Relaxed point defects in BaY2Te4 (Pnma)

Each is one defect in a periodic cell, named by the atoms that it adds and removes. Nearby atoms may have rearranged, and its site needn't be the most stable one. Unless it was free, the lattice is the bulk crystal's, which may come from another functional.

Te in place of one Ba atom (Ba11Te49Y24, charge +2), relaxed in r2SCAN:
84
Lattice="0 -13.4507 0 -13.8022 0 0 0 0 -16.278" pbc="T T T"
Te -5.109 -7.87 -15.875
Te -5.109 -3.343 -15.878
Te -5.179 -12.336 -15.816
Te -1.254 -7.856 -15.106
Te -1.255 -3.346 -15.11
Te -1.268 -12.329 -15.004
Y -8.03 -12.331 -14.653
Y -8.016 -7.842 -14.717
Y -8.012 -3.374 -14.717
Y -12.994 -10.074 -14.47
Y -13.01 -5.597 -14.461
Y -12.994 -1.128 -14.47
Te -10.998 -12.33 -13.673
Te -10.976 -7.84 -13.698
Te -10.975 -3.366 -13.699
Ba -3.63 -10.09 -13.497
Ba -3.596 -5.604 -13.528
Ba -3.625 -1.133 -13.494
Te -7.274 -10.067 -12.773
Te -7.225 -5.606 -12.807
Te -7.274 -1.144 -12.773
Te -0.389 -10.086 -11.653
Te -0.394 -5.608 -11.655
Te -0.389 -1.128 -11.65
Ba -10.509 -10.086 -10.912
Ba -10.493 -5.607 -10.93
Ba -10.508 -1.125 -10.915
Te -4.095 -12.332 -10.763
Te -4.092 -7.845 -10.756
Te -4.087 -3.372 -10.751
Y -6.089 -10.093 -9.906
Y -6.088 -5.609 -9.916
Y -6.085 -1.122 -9.909
Y -1.157 -12.327 -9.7
Y -1.162 -7.864 -9.704
Y -1.152 -3.352 -9.703
Te -8.164 -12.333 -9.411
Te -8.165 -7.842 -9.404
Te -8.158 -3.368 -9.41
Te -12.066 -12.332 -8.602
Te -12.064 -7.843 -8.63
Te -12.061 -3.366 -8.628
Te -1.753 -5.604 -7.67
Te -1.773 -10.132 -7.638
Te -1.775 -1.076 -7.631
Te -5.66 -10.104 -6.897
Te -5.687 -5.611 -6.893
Te -5.663 -1.118 -6.897
Y -12.696 -10.047 -6.642
Y -12.676 -5.607 -6.587
Y -12.691 -1.161 -6.638
Y -7.688 -12.33 -6.422
Y -7.73 -7.878 -6.391
Y -7.734 -3.343 -6.391
Te -9.75 -10.161 -5.472
Ba -3.323 -7.881 -5.463
Te -9.725 -5.609 -5.542
Ba -3.326 -3.336 -5.464
Te -9.745 -1.054 -5.473
Te -13.747 -12.331 -4.67
Te -3.021 -12.366 -4.639
Te -13.416 -7.859 -4.643
Te -13.418 -3.35 -4.644
Te -6.162 -12.338 -3.647
Te -6.516 -7.872 -3.535
Te -6.519 -3.347 -3.536
Ba -10.144 -7.842 -2.793
Ba -10.149 -3.369 -2.792
Ba -10.197 -12.331 -2.712
Te -2.786 -5.607 -2.655
Te -2.877 -10.216 -2.647
Te -2.88 -1.001 -2.641
Y -0.701 -7.759 -1.825
Y -0.695 -3.464 -1.825
Y -0.7 -12.327 -1.648
Y -5.768 -5.608 -1.624
Y -5.885 -10.087 -1.533
Y -5.898 -1.13 -1.532
Te -12.541 -10.076 -1.255
Te -12.546 -1.134 -1.254
Te -12.474 -5.612 -1.222
Te -8.692 -10.121 -0.473
Te -8.613 -5.606 -0.487
Te -8.701 -1.094 -0.467

Te in place of one Ba atom (Ba11Te49Y24, charge -2), loosely relaxed in r2SCAN:
84
Lattice="0 -13.4507 0 -13.8022 0 0 0 0 -16.278" pbc="T T T"
Te -5.272 -12.287 -15.761
Te -5.197 -7.806 -15.808
Te -5.268 -3.382 -15.751
Te -1.246 -12.283 -15.12
Te -1.263 -7.811 -15.076
Te -1.243 -3.384 -15.072
Y -8.105 -12.284 -14.679
Y -8.062 -7.817 -14.731
Y -8.106 -3.367 -14.684
Y -13.016 -10.063 -14.554
Y -13.039 -1.09 -14.552
Y -13.009 -5.595 -14.522
Te -11.042 -12.312 -13.669
Te -11.005 -7.829 -13.684
Te -11.038 -3.346 -13.668
Ba -3.609 -10.073 -13.57
Ba -3.615 -1.1 -13.562
Ba -3.614 -5.593 -13.539
Te -7.321 -10.047 -12.77
Te -7.313 -5.597 -12.771
Te -7.321 -1.104 -12.774
Te -0.386 -10.083 -11.713
Te -0.387 -5.602 -11.688
Te -0.392 -1.106 -11.708
Ba -10.509 -10.075 -10.934
Ba -10.511 -5.586 -10.937
Ba -10.518 -1.11 -10.919
Te -4.105 -12.321 -10.819
Te -4.091 -7.84 -10.805
Te -4.085 -3.347 -10.794
Y -6.096 -10.081 -9.923
Y -6.086 -5.594 -9.942
Y -6.102 -1.107 -9.925
Y -1.151 -12.312 -9.729
Y -1.129 -7.873 -9.736
Y -1.109 -3.343 -9.733
Te -8.163 -12.316 -9.392
Te -8.152 -7.821 -9.423
Te -8.158 -3.365 -9.425
Te -12.054 -12.316 -8.698
Te -12.027 -7.813 -8.697
Te -12.033 -3.357 -8.659
Te -1.706 -10.095 -7.723
Te -1.721 -5.622 -7.703
Te -1.708 -1.102 -7.744
Te -5.628 -1.121 -6.953
Te -5.615 -10.091 -6.948
Te -5.622 -5.616 -6.93
Y -12.637 -10.049 -6.657
Y -12.633 -5.611 -6.628
Y -12.661 -1.075 -6.611
Y -7.601 -12.327 -6.362
Y -7.66 -7.872 -6.41
Y -7.666 -3.332 -6.41
Te -9.664 -10.066 -5.6
Te -9.678 -5.602 -5.576
Te -9.678 -1.114 -5.588
Ba -3.277 -3.334 -5.522
Ba -3.261 -8.03 -5.378
Te -13.095 -12.221 -4.68
Te -13.407 -7.835 -4.674
Te -13.329 -3.391 -4.693
Te -2.408 -0.385 -4.061
Te -6.601 -12.317 -3.47
Te -6.527 -7.83 -3.529
Te -6.509 -3.323 -3.528
Ba -10.154 -12.294 -2.799
Ba -10.198 -7.844 -2.823
Ba -10.188 -3.339 -2.828
Te -2.814 -5.562 -2.704
Te -2.845 -9.989 -2.449
Y -0.887 -12.334 -1.982
Y -0.76 -3.365 -1.878
Y -0.81 -7.832 -1.823
Y -5.795 -10.076 -1.586
Y -5.766 -5.584 -1.605
Te -2.995 -1.339 -1.55
Y -6.012 -1.077 -1.52
Te -12.57 -10.078 -1.293
Te -12.525 -5.589 -1.262
Te -12.58 -1.099 -1.305
Te -8.685 -10.045 -0.466
Te -8.655 -5.584 -0.511
Te -8.799 -1.117 -0.394

Te in place of one Ba atom (Ba11Te49Y24, charge -4), loosely relaxed in r2SCAN:
84
Lattice="0 -13.4507 0 -13.8022 0 0 0 0 -16.278" pbc="T T T"
Te -5.189 -12.404 -15.858
Te -5.227 -7.825 -15.792
Te -5.197 -3.397 -15.814
Te -1.245 -12.331 -15.159
Te -1.218 -3.393 -15.016
Te -1.121 -7.743 -14.883
Y -8.049 -12.331 -14.788
Y -8.045 -7.877 -14.777
Y -8.04 -3.388 -14.73
Y -13.008 -1.098 -14.567
Y -12.995 -10.099 -14.532
Y -12.942 -5.569 -14.444
Te -10.992 -12.334 -13.679
Ba -3.578 -10.083 -13.698
Te -10.965 -7.861 -13.666
Ba -3.618 -5.615 -13.569
Te -10.97 -3.329 -13.636
Ba -3.575 -1.13 -13.607
Te -7.295 -10.111 -12.821
Te -7.318 -5.629 -12.784
Te -7.282 -1.121 -12.814
Te -0.376 -10.093 -11.685
Te -0.378 -1.118 -11.691
Te -0.353 -5.583 -11.618
Te -4.091 -12.329 -10.867
Ba -10.514 -10.094 -10.922
Ba -10.514 -5.61 -10.913
Ba -10.516 -1.122 -10.916
Te -4.082 -7.863 -10.838
Te -4.082 -3.367 -10.82
Y -6.095 -10.098 -9.968
Y -6.082 -5.62 -9.955
Y -6.091 -1.121 -9.959
Y -1.156 -12.33 -9.71
Y -1.137 -7.852 -9.687
Y -1.132 -3.353 -9.679
Te -8.157 -3.382 -9.46
Te -8.165 -12.341 -9.432
Te -8.16 -7.843 -9.441
Te -12.055 -12.335 -8.67
Te -12.044 -7.84 -8.643
Te -12.043 -3.377 -8.638
Te -1.726 -10.097 -7.73
Te -1.761 -1.11 -7.715
Te -1.759 -5.619 -7.637
Te -5.666 -10.114 -7.006
Te -5.654 -1.152 -6.979
Te -5.603 -5.623 -6.948
Y -12.687 -10.102 -6.603
Y -12.676 -5.615 -6.585
Y -12.71 -1.109 -6.613
Y -7.653 -12.358 -6.371
Y -7.632 -7.887 -6.413
Y -7.672 -3.379 -6.439
Te -9.743 -1.171 -5.666
Te -9.71 -10.085 -5.615
Te -9.697 -5.633 -5.558
Ba -3.274 -3.213 -5.327
Ba -3.188 -8.385 -5.039
Te -13.338 -12.333 -4.691
Te -13.364 -7.859 -4.608
Te -13.393 -3.367 -4.646
Te -3.586 -11.673 -4.083
Te -6.528 -3.438 -3.562
Te -7.057 -12.542 -3.457
Te -6.486 -7.899 -3.548
Ba -10.376 -12.339 -2.784
Ba -10.134 -7.896 -2.798
Ba -10.162 -3.303 -2.832
Te -2.73 -5.601 -2.65
Te -2.841 -1.404 -2.294
Y -1.263 -12.162 -2.144
Y -5.554 -10.362 -1.915
Y -0.728 -3.385 -1.766
Y -0.589 -7.676 -1.664
Te -2.716 -9.541 -1.567
Y -5.687 -5.66 -1.604
Y -5.812 -1.162 -1.649
Te -12.55 -10.09 -1.263
Te -12.629 -1.062 -1.3
Te -12.353 -5.501 -1.155
Te -8.539 -10.114 -0.571
Te -8.588 -5.61 -0.547
Te -8.705 -1.176 -0.454

Te in place of one Ba atom (Ba11Te49Y24, charge -1, atomic moments summing to 0.6 μB), relaxed in r2SCAN:
84
Lattice="0 -13.4507 0 -13.8022 0 0 0 0 -16.278" pbc="T T T"
Te -5.229 -12.311 -15.783
Te -5.188 -7.81 -15.808
Te -5.195 -3.348 -15.807
Te -1.251 -12.299 -15.09
Te -1.251 -7.814 -15.062
Te -1.25 -3.374 -15.077
Y -8.073 -12.292 -14.675
Y -8.046 -7.818 -14.725
Y -8.061 -3.369 -14.696
Y -13.006 -1.097 -14.565
Y -13.008 -10.067 -14.537
Y -12.999 -5.603 -14.488
Te -11.021 -12.314 -13.677
Te -10.994 -7.832 -13.685
Te -11.008 -3.349 -13.682
Ba -3.615 -10.069 -13.555
Ba -3.616 -5.594 -13.534
Ba -3.614 -1.098 -13.537
Te -7.302 -10.053 -12.771
Te -7.285 -5.59 -12.773
Te -7.302 -1.111 -12.776
Te -0.379 -10.074 -11.705
Te -0.386 -5.609 -11.683
Te -0.375 -1.114 -11.722
Ba -10.512 -10.071 -10.931
Ba -10.5 -5.596 -10.94
Ba -10.514 -1.114 -10.933
Te -4.107 -12.314 -10.808
Te -4.096 -7.837 -10.792
Te -4.091 -3.354 -10.788
Y -6.098 -10.079 -9.915
Y -6.084 -5.593 -9.921
Y -6.095 -1.107 -9.92
Y -1.15 -12.32 -9.748
Y -1.149 -7.868 -9.722
Y -1.127 -3.351 -9.747
Te -8.163 -12.32 -9.396
Te -8.162 -7.821 -9.419
Te -8.16 -3.363 -9.418
Te -12.056 -12.317 -8.686
Te -12.05 -7.815 -8.669
Te -12.04 -3.384 -8.667
Te -1.713 -1.116 -7.785
Te -1.747 -10.109 -7.72
Te -1.752 -5.61 -7.688
Te -5.652 -10.086 -6.933
Te -5.626 -5.61 -6.902
Te -5.632 -1.117 -6.941
Y -12.696 -10.049 -6.672
Y -12.662 -1.132 -6.675
Y -12.676 -5.606 -6.605
Y -7.627 -12.332 -6.368
Y -7.692 -7.863 -6.404
Y -7.676 -3.337 -6.405
Te -9.728 -10.108 -5.568
Te -9.712 -5.594 -5.553
Te -9.706 -1.112 -5.568
Ba -3.284 -8.005 -5.383
Ba -3.27 -3.274 -5.447
Te -13.245 -12.32 -4.676
Te -13.403 -7.85 -4.66
Te -13.419 -3.341 -4.669
Te -2.552 -13.442 -4.27
Te -6.572 -12.323 -3.482
Te -6.536 -7.838 -3.532
Te -6.503 -3.328 -3.528
Ba -10.155 -12.33 -2.764
Ba -10.163 -7.863 -2.814
Ba -10.176 -3.338 -2.808
Te -2.784 -5.596 -2.681
Te -2.848 -9.947 -2.42
Y -0.895 -12.249 -1.9
Te -2.902 -1.332 -1.881
Y -0.788 -7.847 -1.805
Y -0.665 -3.513 -1.803
Y -5.805 -10.075 -1.576
Y -5.749 -5.594 -1.612
Y -5.995 -1.078 -1.53
Te -12.539 -10.089 -1.283
Te -12.593 -1.104 -1.33
Te -12.45 -5.656 -1.222
Te -8.68 -10.06 -0.457
Te -8.624 -5.586 -0.512
Te -8.78 -1.118 -0.401

Te in place of one Ba atom (Ba11Te49Y24, charge -3, atomic moments summing to 0.6 μB), loosely relaxed in r2SCAN:
84
Lattice="0 -13.4507 0 -13.8022 0 0 0 0 -16.278" pbc="T T T"
Te -5.187 -12.404 -15.849
Te -5.232 -7.852 -15.796
Te -5.193 -3.409 -15.807
Te -1.243 -12.345 -15.137
Te -1.154 -7.772 -14.958
Te -1.239 -3.39 -15.037
Y -8.046 -12.342 -14.765
Y -8.057 -7.884 -14.765
Y -8.046 -3.402 -14.721
Y -13.006 -1.114 -14.556
Y -12.994 -10.109 -14.544
Y -12.968 -5.58 -14.454
Te -10.994 -12.343 -13.683
Te -10.987 -7.865 -13.675
Ba -3.599 -10.114 -13.643
Ba -3.618 -5.63 -13.558
Te -10.981 -3.349 -13.65
Ba -3.583 -1.136 -13.589
Te -7.298 -10.113 -12.81
Te -7.311 -5.642 -12.784
Te -7.291 -1.138 -12.803
Te -0.383 -10.103 -11.701
Te -0.381 -1.127 -11.695
Te -0.382 -5.606 -11.64
Te -4.096 -12.342 -10.851
Ba -10.517 -10.106 -10.926
Ba -10.519 -5.623 -10.919
Ba -10.514 -1.135 -10.922
Te -4.088 -7.876 -10.819
Te -4.085 -3.382 -10.81
Y -6.101 -10.114 -9.952
Y -6.082 -5.631 -9.951
Y -6.091 -1.133 -9.947
Y -1.16 -12.336 -9.714
Y -1.135 -7.877 -9.699
Y -1.134 -3.357 -9.694
Te -8.167 -12.355 -9.422
Te -8.16 -7.854 -9.438
Te -8.153 -3.396 -9.448
Te -12.061 -12.347 -8.673
Te -12.046 -7.856 -8.645
Te -12.047 -3.385 -8.648
Te -1.733 -10.105 -7.724
Te -1.756 -1.119 -7.721
Te -1.755 -5.629 -7.65
Te -5.661 -10.123 -6.983
Te -5.648 -1.152 -6.965
Te -5.601 -5.64 -6.935
Y -12.691 -10.124 -6.608
Y -12.668 -5.617 -6.599
Y -12.708 -1.121 -6.611
Y -7.655 -12.363 -6.371
Y -7.655 -7.898 -6.414
Y -7.67 -3.383 -6.428
Te -9.734 -1.174 -5.652
Te -9.713 -10.096 -5.599
Te -9.699 -5.633 -5.553
Ba -3.273 -3.227 -5.36
Ba -3.237 -8.126 -5.225
Te -13.316 -12.35 -4.668
Te -13.386 -7.867 -4.631
Te -13.395 -3.377 -4.647
Te -3.456 -11.355 -3.952
Te -6.528 -3.438 -3.553
Te -6.934 -12.524 -3.468
Te -6.489 -7.885 -3.546
Ba -10.306 -12.341 -2.8
Ba -10.129 -7.886 -2.807
Ba -10.161 -3.321 -2.84
Te -2.741 -5.588 -2.649
Te -2.862 -1.326 -2.399
Y -1.124 -12.225 -2.053
Y -5.614 -10.28 -1.816
Y -0.76 -3.342 -1.784
Y -0.569 -7.653 -1.729
Te -2.704 -9.601 -1.598
Y -5.705 -5.656 -1.598
Y -5.831 -1.182 -1.613
Te -12.536 -10.09 -1.279
Te -12.621 -1.046 -1.298
Te -12.379 -5.486 -1.175
Te -8.565 -10.121 -0.553
Te -8.599 -5.621 -0.537
Te -8.709 -1.181 -0.45

Te in place of one Y atom (Ba12Te49Y23, charge +1), relaxed in r2SCAN:
84
Lattice="0 -13.4507 0 -13.8022 0 0 0 0 -16.278" pbc="T T T"
Te -5.157 -7.84 -15.811
Te -5.155 -3.375 -15.811
Te -5.205 -12.332 -15.713
Te -1.268 -12.327 -15.05
Te -1.248 -7.844 -15.045
Te -1.246 -3.361 -15.045
Y -8.046 -7.809 -14.751
Y -8.044 -3.405 -14.746
Te -7.972 -12.332 -14.618
Y -12.988 -10.065 -14.502
Y -12.99 -5.602 -14.494
Y -12.982 -1.137 -14.504
Te -10.984 -7.84 -13.665
Te -10.983 -3.368 -13.663
Te -10.979 -12.327 -13.633
Ba -3.572 -10.062 -13.504
Ba -3.603 -5.613 -13.521
Ba -3.567 -1.148 -13.507
Te -7.316 -10.087 -12.775
Te -7.285 -5.606 -12.773
Te -7.314 -1.124 -12.781
Te -0.372 -10.091 -11.656
Te -0.389 -5.602 -11.658
Te -0.368 -1.114 -11.659
Ba -10.538 -10.08 -10.868
Ba -10.514 -5.607 -10.889
Ba -10.542 -1.129 -10.87
Te -4.086 -12.329 -10.773
Te -4.096 -7.857 -10.757
Te -4.097 -3.345 -10.76
Y -6.07 -10.112 -9.883
Y -6.082 -5.598 -9.929
Y -6.073 -1.087 -9.883
Y -1.124 -12.329 -9.708
Y -1.13 -7.843 -9.716
Y -1.128 -3.361 -9.716
Te -8.152 -12.325 -9.372
Te -8.133 -7.86 -9.419
Te -8.137 -3.341 -9.415
Te -12.063 -12.33 -8.601
Te -12.064 -7.842 -8.607
Te -12.064 -3.369 -8.606
Te -1.751 -10.086 -7.676
Te -1.76 -5.602 -7.681
Te -1.75 -1.12 -7.675
Te -5.649 -10.089 -6.884
Te -5.665 -5.605 -6.903
Te -5.647 -1.124 -6.885
Y -12.681 -10.086 -6.567
Y -12.692 -5.606 -6.572
Y -12.681 -1.123 -6.566
Y -7.726 -7.85 -6.375
Y -7.724 -3.362 -6.376
Y -7.705 -12.332 -6.339
Te -9.718 -10.095 -5.529
Te -9.726 -5.604 -5.545
Te -9.717 -1.115 -5.531
Ba -3.278 -12.329 -5.378
Ba -3.293 -7.846 -5.388
Ba -3.292 -3.364 -5.389
Te -13.415 -12.33 -4.628
Te -13.436 -7.847 -4.628
Te -13.429 -3.364 -4.627
Te -6.506 -12.333 -3.501
Te -6.555 -7.853 -3.517
Te -6.55 -3.365 -3.514
Ba -10.182 -12.332 -2.755
Ba -10.22 -7.852 -2.783
Ba -10.21 -3.354 -2.784
Te -2.816 -10.1 -2.602
Te -2.816 -5.604 -2.624
Te -2.818 -1.113 -2.6
Y -0.789 -12.335 -1.793
Y -0.808 -7.846 -1.786
Y -0.803 -3.367 -1.788
Y -5.762 -10.058 -1.595
Y -5.758 -5.608 -1.582
Y -5.762 -1.154 -1.593
Te -12.537 -10.088 -1.24
Te -12.548 -5.606 -1.243
Te -12.533 -1.124 -1.241
Te -8.659 -5.605 -0.511
Te -8.609 -10.127 -0.424
Te -8.609 -1.086 -0.423

Te in place of one Y atom (Ba12Te49Y23, charge -1), loosely relaxed in r2SCAN:
84
Lattice="0 -13.4507 0 -13.8022 0 0 0 0 -16.278" pbc="T T T"
Te -5.103 -7.802 -15.776
Te -5.105 -3.417 -15.772
Te -5.1 -12.335 -15.663
Te -1.224 -12.331 -15.057
Te -1.224 -7.846 -15.057
Te -1.224 -3.363 -15.056
Y -7.993 -12.334 -14.665
Y -7.999 -7.833 -14.729
Y -7.998 -3.376 -14.728
Y -12.974 -10.092 -14.517
Y -12.981 -5.604 -14.499
Y -12.974 -1.117 -14.516
Te -10.976 -12.332 -13.679
Te -10.973 -7.838 -13.684
Te -10.973 -3.373 -13.681
Ba -3.589 -10.076 -13.497
Ba -3.588 -5.61 -13.483
Ba -3.589 -1.144 -13.494
Te -7.236 -10.016 -12.813
Te -7.293 -5.603 -12.764
Te -7.234 -1.194 -12.81
Te -0.385 -10.079 -11.661
Te -0.397 -5.606 -11.661
Te -0.385 -1.132 -11.661
Ba -10.505 -10.084 -10.923
Ba -10.517 -5.608 -10.898
Ba -10.5 -1.13 -10.922
Te -4.087 -12.333 -10.753
Te -4.12 -7.855 -10.736
Te -4.12 -3.363 -10.736
Y -6.161 -10.145 -9.927
Y -6.125 -5.608 -9.931
Y -6.156 -1.071 -9.921
Te -8.172 -12.331 -9.8
Y -1.148 -12.332 -9.744
Y -1.177 -7.836 -9.721
Y -1.175 -3.374 -9.718
Te -8.18 -7.838 -9.366
Te -8.176 -3.375 -9.365
Te -12.073 -12.33 -8.616
Te -12.109 -7.85 -8.634
Te -12.105 -3.365 -8.634
Te -1.863 -10.092 -7.703
Te -1.852 -1.117 -7.699
Te -1.758 -5.607 -7.644
Te -5.633 -5.607 -6.906
Te -5.875 -10.253 -6.848
Te -5.868 -0.951 -6.847
Y -12.797 -10.098 -6.621
Y -12.671 -5.606 -6.582
Y -12.786 -1.116 -6.616
Y -7.69 -7.831 -6.348
Y -7.687 -3.365 -6.347
Te -8.159 -12.312 -6.203
Te -9.853 -9.964 -5.584
Te -9.844 -1.235 -5.58
Te -9.718 -5.6 -5.499
Ba -3.329 -7.883 -5.361
Ba -3.334 -3.332 -5.366
Ba -3.368 -12.331 -5.349
Te -13.428 -12.331 -4.652
Te -13.401 -7.852 -4.639
Te -13.407 -3.36 -4.642
Te -6.493 -7.876 -3.493
Te -6.493 -3.343 -3.491
Te -6.218 -12.336 -3.278
Ba -9.901 -12.329 -2.889
Ba -10.152 -7.841 -2.717
Ba -10.155 -3.361 -2.72
Te -2.743 -10.075 -2.594
Te -2.764 -5.608 -2.639
Te -2.745 -1.139 -2.593
Y -0.738 -12.335 -1.799
Y -0.748 -7.863 -1.793
Y -0.752 -3.353 -1.792
Y -5.72 -5.609 -1.584
Y -5.678 -10.107 -1.48
Y -5.678 -1.113 -1.481
Te -12.477 -10.112 -1.256
Te -12.478 -1.106 -1.254
Te -12.51 -5.605 -1.239
Te -8.59 -10.094 -0.46
Te -8.6 -5.603 -0.5
Te -8.59 -1.117 -0.46

Te in place of one Y atom (Ba12Te49Y23, charge -3), loosely relaxed in r2SCAN:
84
Lattice="0 -13.4507 0 -13.8022 0 0 0 0 -16.278" pbc="T T T"
Te -5.12 -7.861 -15.792
Te -5.121 -3.355 -15.796
Te -5.124 -12.331 -15.745
Te -1.238 -12.31 -15.064
Te -1.236 -7.822 -15.067
Te -1.232 -3.342 -15.076
Y -7.993 -12.325 -14.667
Y -7.984 -7.865 -14.693
Y -7.976 -3.352 -14.695
Y -12.991 -10.064 -14.49
Y -12.992 -5.58 -14.475
Y -12.988 -1.097 -14.504
Te -10.976 -12.308 -13.677
Te -10.971 -7.819 -13.669
Te -10.967 -3.344 -13.678
Ba -3.594 -10.075 -13.511
Ba -3.584 -5.595 -13.526
Ba -3.593 -1.124 -13.51
Te -7.226 -10.055 -12.776
Te -7.274 -5.603 -12.765
Te -7.236 -1.15 -12.773
Te -0.404 -10.046 -11.693
Te -0.385 -5.564 -11.668
Te -0.39 -1.097 -11.691
Ba -10.422 -10.059 -10.9
Ba -10.495 -5.575 -10.885
Ba -10.435 -1.069 -10.894
Te -4.099 -12.323 -10.793
Te -4.075 -7.843 -10.792
Te -4.076 -3.348 -10.781
Y -6.055 -5.606 -9.948
Y -6.109 -10.132 -9.83
Y -6.114 -1.068 -9.833
Y -1.189 -12.311 -9.737
Y -1.132 -7.823 -9.727
Y -1.132 -3.301 -9.701
Te -8.123 -12.312 -9.519
Te -8.131 -7.813 -9.382
Te -8.112 -3.398 -9.381
Te -12.145 -12.208 -8.812
Te -12.064 -7.793 -8.654
Te -12.065 -3.304 -8.678
Te -1.74 -10.061 -7.703
Te -1.668 -5.574 -7.681
Te -1.623 -1.06 -7.649
Te -5.495 -5.72 -6.959
Te -5.615 -10.054 -6.89
Te -5.582 -1.223 -6.899
Y -12.654 -10.048 -6.595
Y -12.588 -5.525 -6.564
Y -12.405 -0.894 -6.57
Y -7.618 -7.911 -6.355
Y -7.424 -3.504 -6.389
Te -9.636 -12.805 -5.986
Te -9.852 -2.097 -5.552
Te -9.852 -9.752 -5.509
Te -9.643 -5.669 -5.48
Ba -3.459 -12.339 -5.427
Ba -3.255 -7.879 -5.405
Ba -3.231 -3.348 -5.42
Te -13.556 -12.246 -4.651
Te -13.456 -7.779 -4.653
Te -13.471 -3.294 -4.665
Te -6.503 -12.333 -3.482
Te -6.482 -7.846 -3.479
Te -6.439 -3.394 -3.469
Ba -10.105 -12.299 -2.783
Ba -10.178 -7.827 -2.724
Te -2.806 -10.077 -2.601
Te -2.786 -5.601 -2.607
Ba -10.163 -3.446 -2.552
Te -2.795 -1.112 -2.605
Y -0.795 -12.316 -1.83
Y -0.793 -7.856 -1.822
Y -0.777 -3.345 -1.849
Y -5.767 -10.158 -1.592
Y -5.716 -5.62 -1.553
Y -5.751 -1.056 -1.6
Te -12.519 -1.1 -1.252
Te -12.531 -10.076 -1.237
Te -12.547 -5.613 -1.22
Te -8.628 -10.086 -0.44
Te -8.585 -5.628 -0.43
Te -8.614 -1.114 -0.441

Te in place of one Y atom (Ba12Te49Y23, charge -2, atomic moments summing to 0.6 μB), loosely relaxed in r2SCAN:
84
Lattice="0 -13.4507 0 -13.8022 0 0 0 0 -16.278" pbc="T T T"
Te -5.13 -7.877 -15.773
Te -5.128 -3.356 -15.776
Te -5.135 -12.336 -15.728
Te -1.247 -12.319 -15.086
Te -1.242 -7.831 -15.072
Te -1.236 -3.348 -15.09
Y -8.012 -12.332 -14.667
Y -7.996 -7.891 -14.676
Y -7.986 -3.346 -14.679
Y -13.001 -10.074 -14.513
Y -13.001 -5.584 -14.49
Y -12.997 -1.103 -14.523
Te -10.99 -12.312 -13.677
Te -10.984 -7.829 -13.678
Te -10.977 -3.349 -13.682
Ba -3.605 -10.089 -13.503
Ba -3.588 -5.6 -13.52
Ba -3.6 -1.127 -13.505
Te -7.28 -5.612 -12.757
Te -7.262 -10.09 -12.721
Te -7.27 -1.131 -12.729
Te -0.428 -10.054 -11.703
Te -0.392 -5.568 -11.67
Te -0.406 -1.108 -11.697
Ba -10.467 -10.053 -10.92
Ba -10.501 -5.577 -10.905
Ba -10.48 -1.091 -10.925
Te -4.153 -12.33 -10.776
Te -4.092 -7.845 -10.769
Te -4.08 -3.358 -10.759
Y -6.08 -5.605 -9.937
Y -1.236 -12.319 -9.763
Y -6.103 -10.087 -9.796
Y -6.102 -1.129 -9.809
Y -1.139 -7.824 -9.732
Y -1.122 -3.311 -9.7
Te -8.173 -12.329 -9.439
Te -8.154 -7.812 -9.361
Te -8.141 -3.393 -9.344
Te -12.189 -12.217 -8.838
Te -12.07 -7.789 -8.659
Te -12.043 -3.315 -8.665
Te -1.767 -10.07 -7.706
Te -1.673 -5.577 -7.678
Te -1.629 -1.07 -7.647
Te -5.648 -10.057 -6.858
Te -5.508 -5.68 -6.944
Te -5.603 -1.223 -6.878
Y -12.69 -10.035 -6.628
Y -12.604 -5.535 -6.556
Y -12.427 -0.919 -6.637
Te -9.389 -12.643 -6.281
Y -7.598 -7.863 -6.342
Y -7.478 -3.492 -6.348
Te -9.853 -9.734 -5.536
Te -9.654 -5.637 -5.469
Ba -3.454 -12.34 -5.431
Ba -3.261 -7.876 -5.394
Ba -3.224 -3.344 -5.4
Te -9.813 -1.835 -5.442
Te -13.384 -12.275 -4.657
Te -13.449 -7.795 -4.657
Te -13.432 -3.289 -4.676
Te -6.476 -12.344 -3.48
Te -6.482 -7.849 -3.464
Te -6.437 -3.395 -3.454
Ba -10.028 -12.336 -2.891
Ba -10.157 -7.828 -2.697
Te -2.786 -10.105 -2.618
Te -2.778 -5.606 -2.607
Te -2.779 -1.108 -2.62
Ba -10.147 -3.461 -2.544
Y -0.757 -3.342 -1.857
Y -0.758 -12.328 -1.838
Y -0.783 -7.872 -1.821
Y -5.75 -10.165 -1.58
Y -5.735 -1.064 -1.582
Y -5.709 -5.623 -1.536
Te -12.5 -10.096 -1.257
Te -12.488 -1.101 -1.261
Te -12.539 -5.622 -1.231
Te -8.625 -10.112 -0.454
Te -8.581 -5.64 -0.404
Te -8.609 -1.112 -0.443
